Relaxed structures from a DFT study of these cases:
- Ta in place of one Ir atom in the top plane of the stepped Ir(211) surface
- Ta in place of one Ir atom 0.7 Å below the stepped Ir(211) surface
- Ta in place of one Ir atom 2.2 Å below the stepped Ir(211) surface
- Ta in place of one Ir atom 4.6 Å below the stepped Ir(211) surface

They can include metastable forms, forms that only their symmetry keeps from distorting, and reference structures, such as a clean host or a free molecule. Many lattices were held, and may come from another functional. Learned potentials proposed many of the starting structures, and made any amorphous part.

A slab (55 Ir and 1 Ta atoms), relaxed in rev-vdW-DF2 with the first 16 atoms held:
56
Lattice="8.6346 0 0 -1.7269 8.4602 0 0 0 23.7" pbc="T T F"
Ir 4.317 1.762 5.5
Ir 6.044 3.878 5.5
Ir -0.864 5.993 5.5
Ir 0.864 8.108 5.5
Ir 6.908 1.41 6.288
Ir 0 3.525 6.288
Ir 1.727 5.64 6.288
Ir 3.454 7.755 6.288
Ir 0.864 1.058 7.076
Ir 2.59 3.173 7.076
Ir 4.317 5.288 7.076
Ir 6.044 7.403 7.076
Ir 3.454 0.705 7.865
Ir 5.181 2.82 7.865
Ir 6.908 4.935 7.865
Ir 0 7.05 7.865
Ir 6.059 0.334 8.625
Ir 7.791 2.451 8.622
Ir 0.884 4.567 8.622
Ir 2.611 6.687 8.625
Ir 1.737 2.107 9.437
Ir 3.467 4.22 9.431
Ir 5.189 6.338 9.436
Ir -1.715 8.45 9.431
Ir 4.328 1.755 10.207
Ir 6.049 3.874 10.199
Ir -0.859 5.988 10.199
Ir 0.873 8.099 10.207
Ir 6.923 1.413 10.957
Ir 0.01 3.517 10.98
Ir 1.726 5.625 10.957
Ir 3.46 7.751 10.982
Ir 0.862 1.052 11.801
Ir 2.596 3.175 11.801
Ir 4.319 5.29 11.794
Ir 6.042 7.401 11.793
Ir 3.454 0.705 12.546
Ir 5.178 2.826 12.539
Ir 6.92 4.926 12.526
Ir -0.007 7.052 12.539
Ir 7.783 2.45 13.313
Ir 0.884 4.575 13.313
Ir 6.054 0.323 13.376
Ir 2.621 6.694 13.376
Ir 1.74 2.104 14.212
Ir 3.454 4.25 14.197
Ir 5.185 6.342 14.24
Ir 6.888 8.456 14.196
Ir 4.301 1.748 14.862
Ir 6.031 3.88 14.852
Ir -0.868 6.006 14.852
Ir 0.876 8.127 14.862
Ir 6.859 1.497 15.594
Ir -0.061 3.575 15.577
Ir 1.633 5.672 15.594
Ta 3.469 7.743 15.631

A slab (55 Ir and 1 Ta atoms), relaxed in rev-vdW-DF2 with the first 16 atoms held:
56
Lattice="8.6346 0 0 -1.7269 8.4602 0 0 0 23.7" pbc="T T F"
Ir 4.317 1.762 5.5
Ir 6.044 3.878 5.5
Ir -0.864 5.993 5.5
Ir 0.864 8.108 5.5
Ir 6.908 1.41 6.288
Ir 0 3.525 6.288
Ir 1.727 5.64 6.288
Ir 3.454 7.755 6.288
Ir 0.864 1.058 7.076
Ir 2.59 3.173 7.076
Ir 4.317 5.288 7.076
Ir 6.044 7.403 7.076
Ir 3.454 0.705 7.865
Ir 5.181 2.82 7.865
Ir 6.908 4.935 7.865
Ir 0 7.05 7.865
Ir 6.06 0.34 8.628
Ir 7.791 2.447 8.625
Ir 0.885 4.565 8.63
Ir 2.615 6.682 8.625
Ir 1.742 2.105 9.435
Ir 3.467 4.218 9.436
Ir 5.188 6.339 9.428
Ir -1.719 8.455 9.428
Ir 4.323 1.758 10.215
Ir 6.062 3.881 10.178
Ir -0.857 5.987 10.2
Ir 0.863 8.09 10.178
Ir 6.908 1.403 10.986
Ir 0.001 3.517 10.985
Ir 1.735 5.64 10.985
Ir 3.461 7.756 10.986
Ir 0.864 1.055 11.79
Ir 2.595 3.169 11.801
Ir 4.32 5.288 11.79
Ir 6.066 7.385 11.774
Ir 6.899 4.932 12.528
Ir 0.001 7.059 12.528
Ir 3.458 0.719 12.591
Ir 5.168 2.813 12.592
Ir 6.064 0.337 13.344
Ir 7.769 2.448 13.339
Ir 0.886 4.564 13.333
Ir 2.608 6.704 13.339
Ir 1.723 2.119 14.186
Ir 3.449 4.233 14.185
Ir 5.209 6.329 14.17
Ir -1.705 8.436 14.17
Ta 4.338 1.746 14.929
Ir 6.079 3.893 14.88
Ir -0.866 5.995 14.872
Ir 0.856 8.07 14.88
Ir 6.86 1.463 15.609
Ir -0.047 3.587 15.593
Ir 1.657 5.674 15.593
Ir 3.393 7.791 15.608

A slab (55 Ir and 1 Ta atoms), relaxed in rev-vdW-DF2 with the first 16 atoms held:
56
Lattice="8.6346 0 0 -1.7269 8.4602 0 0 0 23.7" pbc="T T F"
Ir 4.317 1.762 5.5
Ir 6.044 3.878 5.5
Ir -0.864 5.993 5.5
Ir 0.864 8.108 5.5
Ir 6.908 1.41 6.288
Ir 0 3.525 6.288
Ir 1.727 5.64 6.288
Ir 3.454 7.755 6.288
Ir 0.864 1.058 7.076
Ir 2.59 3.173 7.076
Ir 4.317 5.288 7.076
Ir 6.044 7.403 7.076
Ir 3.454 0.705 7.865
Ir 5.181 2.82 7.865
Ir 6.908 4.935 7.865
Ir 0 7.05 7.865
Ir 6.065 0.336 8.629
Ir 7.795 2.455 8.603
Ir 0.884 4.566 8.632
Ir 2.608 6.677 8.603
Ir 1.738 2.102 9.437
Ir 3.469 4.222 9.437
Ir 5.196 6.337 9.434
Ir -1.716 8.447 9.434
Ir 4.332 1.75 10.21
Ir 6.052 3.87 10.209
Ir -0.838 5.971 10.192
Ir 0.872 8.101 10.209
Ir 6.916 1.406 10.982
Ir 0.009 3.516 10.988
Ir 1.737 5.633 10.988
Ir 3.459 7.747 10.982
Ir 0.841 1.054 11.789
Ir 2.595 3.169 11.798
Ir 4.316 5.31 11.789
Ir 6.042 7.404 11.809
Ir 6.901 4.938 12.543
Ir -0.005 7.056 12.543
Ir 3.457 0.707 12.552
Ir 5.18 2.816 12.552
Ir 7.791 2.438 13.338
Ir 0.885 4.564 13.332
Ir 2.623 6.684 13.338
Ta 6.048 0.349 13.409
Ir 1.731 2.09 14.192
Ir 3.479 4.23 14.191
Ir 5.204 6.315 14.193
Ir -1.693 8.443 14.194
Ir -0.859 5.989 14.848
Ir 4.309 1.769 14.908
Ir 6.054 3.837 14.884
Ir 0.906 8.105 14.883
Ir 6.85 1.451 15.618
Ir -0.039 3.581 15.573
Ir 1.665 5.668 15.573
Ir 3.402 7.803 15.618

A slab (55 Ir and 1 Ta atoms), relaxed in rev-vdW-DF2 with the first 16 atoms held:
56
Lattice="8.6346 0 0 -1.7269 8.4602 0 0 0 23.7" pbc="T T F"
Ir 4.317 1.762 5.5
Ir 6.044 3.878 5.5
Ir -0.864 5.993 5.5
Ir 0.864 8.108 5.5
Ir 6.908 1.41 6.288
Ir 0 3.525 6.288
Ir 1.727 5.64 6.288
Ir 3.454 7.755 6.288
Ir 0.864 1.058 7.076
Ir 2.59 3.173 7.076
Ir 4.317 5.288 7.076
Ir 6.044 7.403 7.076
Ir 3.454 0.705 7.865
Ir 5.181 2.82 7.865
Ir 6.908 4.935 7.865
Ir 0 7.05 7.865
Ir 6.061 0.338 8.624
Ir 7.789 2.454 8.624
Ir 0.884 4.572 8.64
Ir 2.605 6.68 8.641
Ir 1.729 2.128 9.431
Ir 3.462 4.224 9.439
Ir 5.169 6.341 9.431
Ir -1.72 8.454 9.444
Ir 4.32 1.756 10.21
Ir 6.052 3.876 10.21
Ir -0.859 5.987 10.211
Ir 0.869 8.105 10.211
Ir 6.912 1.407 10.996
Ir 0.003 3.514 10.991
Ta 1.723 5.643 10.994
Ir 3.466 7.755 10.991
Ir 0.868 1.053 11.808
Ir 2.594 3.174 11.801
Ir 4.317 5.284 11.801
Ir 6.05 7.399 11.808
Ir 5.175 2.825 12.546
Ir 3.454 0.687 12.561
Ir 6.926 4.939 12.561
Ir -0.002 7.052 12.554
Ir 6.069 0.331 13.346
Ir 7.798 2.449 13.346
Ir 0.895 4.567 13.348
Ir 2.612 6.67 13.348
Ir 1.738 2.105 14.215
Ir 3.46 4.226 14.219
Ir 5.193 6.337 14.215
Ir -1.724 8.459 14.249
Ir 4.312 1.767 14.865
Ir 6.04 3.883 14.865
Ir -0.861 5.994 14.888
Ir 0.866 8.107 14.888
Ir 6.838 1.468 15.597
Ir -0.086 3.554 15.612
Ir 1.667 5.69 15.6
Ir 3.411 7.835 15.613
